Relaxed structures: Fm-3m ThSe(100) on I41/amd YSi2(001)

9 cells of ThSe(100) on 10 of YSi2(001), with [01-1] along [3-10]; the film is strained by −0.6% and −0.6% in the plane and +0.5% along its normal. The learned potential PET-MAD placed the film on the substrate, for up to three pairs of terminations. DFT then relaxed up to 6 Å on each side of the interface, with the rest of the substrate held and the rest of the film rigid, and the same atoms of each slab alone.

The interface (36 Se, 80 Si, 36 Th and 40 Y atoms), relaxed in r2SCAN+rVV10:
192
Lattice="3.9527 11.8582 0 -11.8582 3.9527 0 0 0 38.4" pbc="T T F"
Si -9.879 3.947 6.686
Si -5.926 3.947 6.686
Si -1.973 3.947 6.686
Si -9.879 7.899 6.686
Si -5.926 7.899 6.686
Si -1.973 7.899 6.686
Si 1.979 7.899 6.686
Si -5.926 11.852 6.686
Si -1.973 11.852 6.686
Si 1.979 11.852 6.686
Y -3.948 1.974 7.782
Y 0.004 1.973 7.782
Y -7.901 5.926 7.782
Y -3.948 5.926 7.782
Y 0.004 5.926 7.782
Y -7.901 9.879 7.782
Y -3.948 9.879 7.782
Y 0.004 9.879 7.782
Y -7.901 13.832 7.782
Y -3.948 13.832 7.782
Si -9.879 3.949 8.974
Si -5.926 3.949 8.974
Si -1.973 3.949 8.974
Si -9.879 7.902 8.974
Si -5.926 7.902 8.974
Si -1.973 7.902 8.974
Si 1.98 7.902 8.974
Si -5.926 11.854 8.974
Si -1.973 11.854 8.974
Si 1.98 11.854 8.974
Si -1.973 1.973 10.223
Si -9.878 5.926 10.223
Si -5.925 5.926 10.223
Si -1.973 5.926 10.223
Si -9.878 9.879 10.223
Si -5.926 9.879 10.223
Si -1.973 9.879 10.223
Si 1.98 9.879 10.223
Si -5.926 13.831 10.223
Si -1.973 13.831 10.223
Y 0 -0.001 11.415
Y -7.905 3.951 11.415
Y -3.953 3.951 11.415
Y 0 3.951 11.415
Y -7.905 7.904 11.415
Y -3.953 7.904 11.415
Y 0 7.904 11.415
Y -7.905 11.857 11.415
Y -3.953 11.857 11.415
Y 0 11.857 11.415
Si -5.929 1.976 12.532
Si -1.976 1.976 12.532
Si -9.882 5.929 12.532
Si -5.929 5.929 12.532
Si -1.976 5.929 12.532
Si 1.976 5.929 12.532
Si -5.929 9.882 12.532
Si -1.976 9.882 12.532
Si 1.976 9.882 12.532
Si -5.929 13.834 12.532
Si -3.953 1.976 13.784
Si 0 1.976 13.784
Si -7.905 5.929 13.784
Si -3.953 5.929 13.784
Si 0 5.929 13.784
Si -7.905 9.882 13.784
Si -3.953 9.882 13.784
Si 0 9.882 13.784
Si -7.905 13.835 13.784
Si -3.953 13.834 13.784
Y -9.869 7.887 14.928
Y -5.895 7.905 14.944
Y -2.007 7.907 14.944
Y 1.959 7.925 14.928
Y -9.863 3.947 14.966
Y -2.023 3.925 14.969
Y -5.92 3.952 14.963
Y -5.883 11.883 14.965
Y -1.981 11.857 14.968
Y 1.953 11.865 14.97
Si -0.013 1.938 16.14
Si -0.065 5.898 16.081
Si -7.841 9.911 16.078
Si -7.899 13.875 16.139
Si -4.014 1.968 16.181
Si -7.849 5.886 16.155
Si -3.994 5.886 16.18
Si -3.905 9.917 16.18
Si -0.056 9.927 16.164
Si -3.89 13.837 16.174
Si -7.853 7.91 17.32
Si -0.053 7.901 17.326
Si -0.004 0.001 17.438
Si -0.008 3.913 17.358
Si -3.948 7.903 17.392
Si -7.899 11.897 17.353
Si -7.795 3.909 17.456
Si -4.066 3.899 17.47
Si -3.834 11.906 17.462
Si -0.111 11.9 17.469
Y -9.88 9.881 18.075
Y -9.833 5.922 18.339
Y -5.91 9.921 18.344
Y -1.993 5.882 18.352
Y 1.928 9.89 18.353
Y -1.961 2.016 18.532
Y -5.944 13.796 18.508
Y -5.963 5.979 18.556
Y -1.941 9.832 18.574
Y -1.983 13.834 19.105
Si 0.019 7.704 19.644
Si -7.904 8.094 19.64
Si -8.071 4.027 19.728
Si 0.217 3.952 19.676
Si -3.876 4.093 19.744
Si -3.941 7.886 19.735
Si -4.059 11.727 19.73
Si 0.159 11.794 19.741
Si -8.109 11.852 19.672
Si -7.895 15.804 19.77
Th -9.858 9.863 21.333
Th -1.923 7.402 21.941
Th -5.923 8.391 21.934
Th 0.522 1.99 21.977
Th -8.365 13.801 21.994
Se -1.951 13.811 22.209
Se -9.82 3.4 22.407
Se -4.457 5.914 22.427
Se -3.373 9.89 22.411
Se 1.988 12.393 22.41
Th -3.226 3.248 22.498
Th -7.166 4.635 22.48
Se -0.604 4.785 22.497
Se -8.703 7.26 22.495
Se 0.867 8.519 22.491
Se -7.249 11.003 22.491
Th -0.65 11.149 22.518
Th -4.63 12.535 22.508
Th -5.89 1.968 25.244
Th -1.961 0.718 25.321
Th -4.644 5.887 25.329
Th -3.177 9.896 25.322
Th -5.873 15.061 25.319
Th -0.664 4.536 25.375
Se -11.109 5.886 25.369
Th -8.466 7.199 25.375
Se -1.97 7.185 25.366
Se -5.858 8.602 25.36
Th 0.632 8.598 25.372
Se 3.279 9.901 25.378
Th -7.166 11.256 25.37
Se -9.844 9.874 25.498
Se -3.298 3.304 25.577
Se -7.239 4.556 25.565
Se -0.596 11.238 25.587
Se -4.525 12.478 25.581
Se -0.614 4.59 28.239
Se -4.566 5.908 28.239
Se -8.519 7.226 28.239
Se 0.704 8.543 28.239
Se -3.249 9.861 28.239
Se -7.202 11.178 28.239
Se 2.021 12.496 28.239
Se -1.931 13.813 28.239
Se -5.884 15.131 28.239
Th -3.25 3.274 28.631
Th -7.202 4.591 28.631
Th -11.155 5.909 28.631
Th -1.932 7.226 28.631
Th -5.885 8.544 28.631
Th -9.837 9.861 28.631
Th -0.614 11.179 28.631
Th -4.567 12.497 28.631
Th -8.52 13.814 28.631
Th -0.608 4.555 31.105
Th -4.561 5.873 31.105
Th -8.514 7.191 31.105
Th 0.71 8.508 31.105
Th -3.243 9.826 31.105
Th -7.196 11.143 31.105
Th 2.027 12.461 31.105
Th -1.926 13.778 31.105
Th -5.878 15.096 31.105
Se -3.244 3.238 31.736
Se -7.196 4.556 31.736
Se -11.149 5.873 31.736
Se -1.926 7.191 31.736
Se -5.879 8.509 31.736
Se -9.831 9.826 31.736
Se -0.608 11.144 31.736
Se -4.561 12.461 31.736
Se -8.514 13.779 31.736

The strained slab of Fm-3m ThSe(100) alone (36 Se and 36 Th atoms), relaxed in r2SCAN+rVV10:
72
Lattice="3.9527 11.8582 0 -11.8582 3.9527 0 0 0 23.04" pbc="T T F"
Se -0.542 4.56 6.731
Se -4.495 5.878 6.731
Se -8.448 7.195 6.731
Se 0.775 8.513 6.731
Se -3.178 9.83 6.731
Se -7.13 11.148 6.731
Se 2.093 12.466 6.731
Se -1.86 13.783 6.731
Se -5.813 15.101 6.731
Th -3.178 3.243 7.387
Th -7.13 4.56 7.387
Th -11.083 5.878 7.387
Th -1.86 7.196 7.387
Th -5.813 8.513 7.387
Th -9.765 9.831 7.387
Th -0.543 11.148 7.387
Th -4.495 12.466 7.387
Th -8.448 13.783 7.387
Th -0.542 4.563 9.875
Th -4.495 5.881 9.875
Th -8.447 7.199 9.875
Th 0.776 8.516 9.875
Th -3.177 9.834 9.875
Th -7.13 11.151 9.875
Th 2.093 12.469 9.875
Th -1.86 13.786 9.875
Th -5.812 15.104 9.875
Se -3.177 3.247 10.307
Se -7.13 4.564 10.307
Se -11.082 5.882 10.307
Se -1.859 7.199 10.307
Se -5.812 8.517 10.307
Se -9.765 9.834 10.307
Se -0.542 11.152 10.307
Se -4.495 12.47 10.307
Se -8.447 13.787 10.307
Se -0.541 4.566 12.887
Se -4.493 5.884 12.887
Se -8.446 7.202 12.887
Se 0.777 8.519 12.887
Se -3.176 9.837 12.887
Se -7.129 11.154 12.887
Se 2.094 12.472 12.887
Se -1.858 13.789 12.887
Se -5.811 15.107 12.887
Th -3.177 3.249 13.28
Th -7.129 4.567 13.28
Th -11.082 5.885 13.28
Th -1.859 7.202 13.28
Th -5.812 8.52 13.28
Th -9.764 9.837 13.28
Th -0.541 11.155 13.28
Th -4.494 12.472 13.28
Th -8.447 13.79 13.28
Th -0.535 4.531 15.753
Th -4.488 5.849 15.753
Th -8.441 7.166 15.753
Th 0.782 8.484 15.753
Th -3.17 9.801 15.753
Th -7.123 11.119 15.753
Th 2.1 12.437 15.753
Th -1.853 13.754 15.753
Th -5.805 15.072 15.753
Se -3.17 3.214 16.385
Se -7.123 4.532 16.385
Se -11.076 5.849 16.385
Se -1.853 7.167 16.385
Se -5.806 8.484 16.385
Se -9.758 9.802 16.385
Se -0.535 11.119 16.385
Se -4.488 12.437 16.385
Se -8.441 13.755 16.385
